Relaxed surfaces of Hf2GaC (P63/mmc)

Miller indices refer to the conventional cell with roughly a = 3.3 Å, c = 13.9 Å. A slab's termination, or an adsorbate's site, needn't be the most stable one. Unless it was free, the lattice is the bulk crystal's, which may come from another functional.

A (0001) slab (2 C, 2 Ga and 4 Hf atoms), relaxed in RPBE with the first 4 atoms held:
8
Lattice="3.3099 0 0 -1.6549 2.8664 0 0 0 26.8753" pbc="T T F"
Ga 0 1.911 6.27
Hf 1.655 0.955 8.515
C 0 0 9.791
Hf 0 1.911 11.043
Ga 1.655 0.955 13.341
Hf 0 1.911 15.631
C 0 0 16.883
Hf 1.655 0.955 18.145

A (0001) slab with H added as an adsorbate (8 C, 8 Ga, 1 H and 16 Hf atoms), relaxed in RPBE with the first 16 atoms held:
33
Lattice="6.6198 0 0 -3.3099 5.7329 0 0 0 26.8753" pbc="T T F"
Ga 0 1.911 6.27
Ga 3.31 1.911 6.27
Ga -1.655 4.777 6.27
Ga 1.655 4.777 6.27
Hf 1.655 0.955 8.515
Hf 4.965 0.955 8.515
Hf 0 3.822 8.515
Hf 3.31 3.822 8.515
C 0 0 9.791
C 3.31 0 9.791
C -1.655 2.866 9.791
C 1.655 2.866 9.791
Hf 0 1.911 11.043
Hf 3.31 1.911 11.043
Hf -1.655 4.777 11.043
Hf 1.655 4.777 11.043
Ga 1.665 0.95 13.334
Ga 4.955 0.95 13.334
Ga 0 3.833 13.334
Ga 3.31 3.822 13.334
Hf 0 1.911 15.606
Hf 3.31 1.905 15.615
Hf -1.65 4.78 15.615
Hf 1.65 4.78 15.615
C 0 0.004 16.87
C 3.31 0 16.868
C -1.652 2.865 16.87
C 1.652 2.865 16.87
Hf 1.652 0.957 18.121
Hf 4.968 0.957 18.121
Hf 0 3.818 18.121
Hf 3.31 3.822 18.106
H 0 1.911 19.102

A (0001) slab with H added as an adsorbate (8 C, 8 Ga, 1 H and 16 Hf atoms), relaxed in RPBE with the first 16 atoms held:
33
Lattice="6.6198 0 0 -3.3099 5.7329 0 0 0 26.8753" pbc="T T F"
Ga 0 1.911 6.27
Ga 3.31 1.911 6.27
Ga -1.655 4.777 6.27
Ga 1.655 4.777 6.27
Hf 1.655 0.955 8.515
Hf 4.965 0.955 8.515
Hf 0 3.822 8.515
Hf 3.31 3.822 8.515
C 0 0 9.791
C 3.31 0 9.791
C -1.655 2.866 9.791
C 1.655 2.866 9.791
Hf 0 1.911 11.043
Hf 3.31 1.911 11.043
Hf -1.655 4.777 11.043
Hf 1.655 4.777 11.043
Ga 1.669 0.963 13.335
Ga 4.951 0.963 13.335
Ga 0 3.822 13.324
Ga 3.31 3.806 13.335
Hf 0 1.915 15.611
Hf 3.31 1.911 15.633
Hf -1.651 4.775 15.611
Hf 1.651 4.775 15.611
C 0 0 16.795
C 3.31 0.006 16.882
C 1.66 2.863 16.882
C 4.959 2.863 16.882
Hf 1.612 0.931 18.135
Hf 5.008 0.931 18.135
Hf 0 3.822 18.119
Hf 3.31 3.872 18.135
H 0 0 19.307

A (10-10) slab (6 C, 6 Ga and 12 Hf atoms), relaxed in RPBE:
24
Lattice="3.3099 0 0 0 14.164 0 0 0 24.5548" pbc="T T F"
Ga 1.655 10.623 7.864
Hf 0 8.354 8.587
Hf 0 12.892 8.587
C 1.655 0.011 9.367
C 1.655 7.071 9.367
Hf 0 1.227 10.394
Hf 0 5.855 10.394
Ga 0 10.623 10.416
Ga 1.655 3.541 11.313
Hf 1.655 8.352 11.35
Hf 1.655 12.894 11.35
C 0 0 12.277
C 0 7.082 12.277
Hf 1.655 1.27 13.205
Hf 1.655 5.812 13.205
Ga 1.655 10.623 13.242
Ga 0 3.541 14.139
Hf 0 8.309 14.161
Hf 0 12.937 14.161
C 1.655 7.093 15.188
C 1.655 14.153 15.188
Hf 0 1.272 15.968
Hf 0 5.81 15.968
Ga 1.655 3.541 16.691

A (10-10) slab with H added as an adsorbate (12 C, 12 Ga, 1 H and 24 Hf atoms), relaxed in RPBE with the first 26 atoms held:
49
Lattice="6.6198 0 0 0 14.164 0 0 0 24.5548" pbc="T T F"
Ga 1.655 10.623 6.614
Ga 4.965 10.623 6.614
Hf 0 8.354 7.337
Hf 3.31 8.354 7.337
Hf 0 12.892 7.337
Hf 3.31 12.892 7.337
C 1.655 0.011 8.117
C 4.965 0.011 8.117
C 1.655 7.071 8.117
C 4.965 7.071 8.117
Hf 0 1.227 9.144
Hf 3.31 1.227 9.144
Hf 0 5.855 9.144
Hf 3.31 5.855 9.144
Ga 0 10.623 9.166
Ga 3.31 10.623 9.166
Ga 1.655 3.541 10.063
Ga 4.965 3.541 10.063
Hf 1.655 8.352 10.1
Hf 4.965 8.352 10.1
Hf 1.655 12.894 10.1
Hf 4.965 12.894 10.1
C 0 0 11.027
C 3.31 0 11.027
C 0 7.082 11.027
C 3.31 7.082 11.027
Hf 1.655 1.274 11.951
Hf 4.965 1.254 11.982
Hf 1.655 5.81 11.972
Hf 4.965 5.824 11.957
Ga 1.655 10.631 11.993
Ga 4.965 10.619 11.98
Ga 3.358 3.528 12.854
Ga 6.572 3.528 12.856
Hf 0.004 8.324 12.907
Hf 3.305 8.324 12.907
Hf 3.317 12.928 12.909
Hf 6.613 12.928 12.909
C 1.655 7.134 13.947
C 4.965 7.134 13.936
C 1.655 14.116 13.874
C 4.965 14.132 13.95
Hf 3.322 5.835 14.705
Hf 6.608 5.835 14.705
Hf 0.053 1.243 14.758
Hf 3.257 1.243 14.757
Ga 1.656 3.639 15.142
Ga 4.964 3.534 15.464
H 1.656 1.391 16.091

A (10-10) slab with H added as an adsorbate (12 C, 12 Ga, 1 H and 24 Hf atoms), relaxed in RPBE with the first 26 atoms held:
49
Lattice="6.6198 0 0 0 14.164 0 0 0 24.5548" pbc="T T F"
Ga 1.655 10.623 6.614
Ga 4.965 10.623 6.614
Hf 0 8.354 7.337
Hf 3.31 8.354 7.337
Hf 0 12.892 7.337
Hf 3.31 12.892 7.337
C 1.655 0.011 8.117
C 4.965 0.011 8.117
C 1.655 7.071 8.117
C 4.965 7.071 8.117
Hf 0 1.227 9.144
Hf 3.31 1.227 9.144
Hf 0 5.855 9.144
Hf 3.31 5.855 9.144
Ga 0 10.623 9.166
Ga 3.31 10.623 9.166
Ga 1.655 3.541 10.063
Ga 4.965 3.541 10.063
Hf 1.655 8.352 10.1
Hf 4.965 8.352 10.1
Hf 1.655 12.894 10.1
Hf 4.965 12.894 10.1
C 0 0 11.027
C 3.31 0 11.027
C 0 7.082 11.027
C 3.31 7.082 11.027
Hf 1.657 1.264 11.959
Hf 4.962 1.264 11.959
Hf 1.652 5.814 11.966
Hf 4.967 5.814 11.966
Ga 1.667 10.622 11.982
Ga 4.953 10.622 11.982
Ga 0 3.517 12.831
Ga 3.31 3.53 12.845
Hf 0 8.32 12.909
Hf 3.31 8.317 12.91
Hf 0 12.924 12.895
Hf 3.31 12.924 12.908
C 1.655 7.129 13.943
C 4.965 7.129 13.943
C 1.662 14.142 13.923
C 4.957 14.142 13.923
Hf 3.31 1.237 14.738
Hf 0 5.832 14.711
Hf 3.31 5.823 14.706
Hf 0 1.172 14.865
Ga 1.652 3.562 15.233
Ga 4.968 3.562 15.233
H 0 0.794 16.729
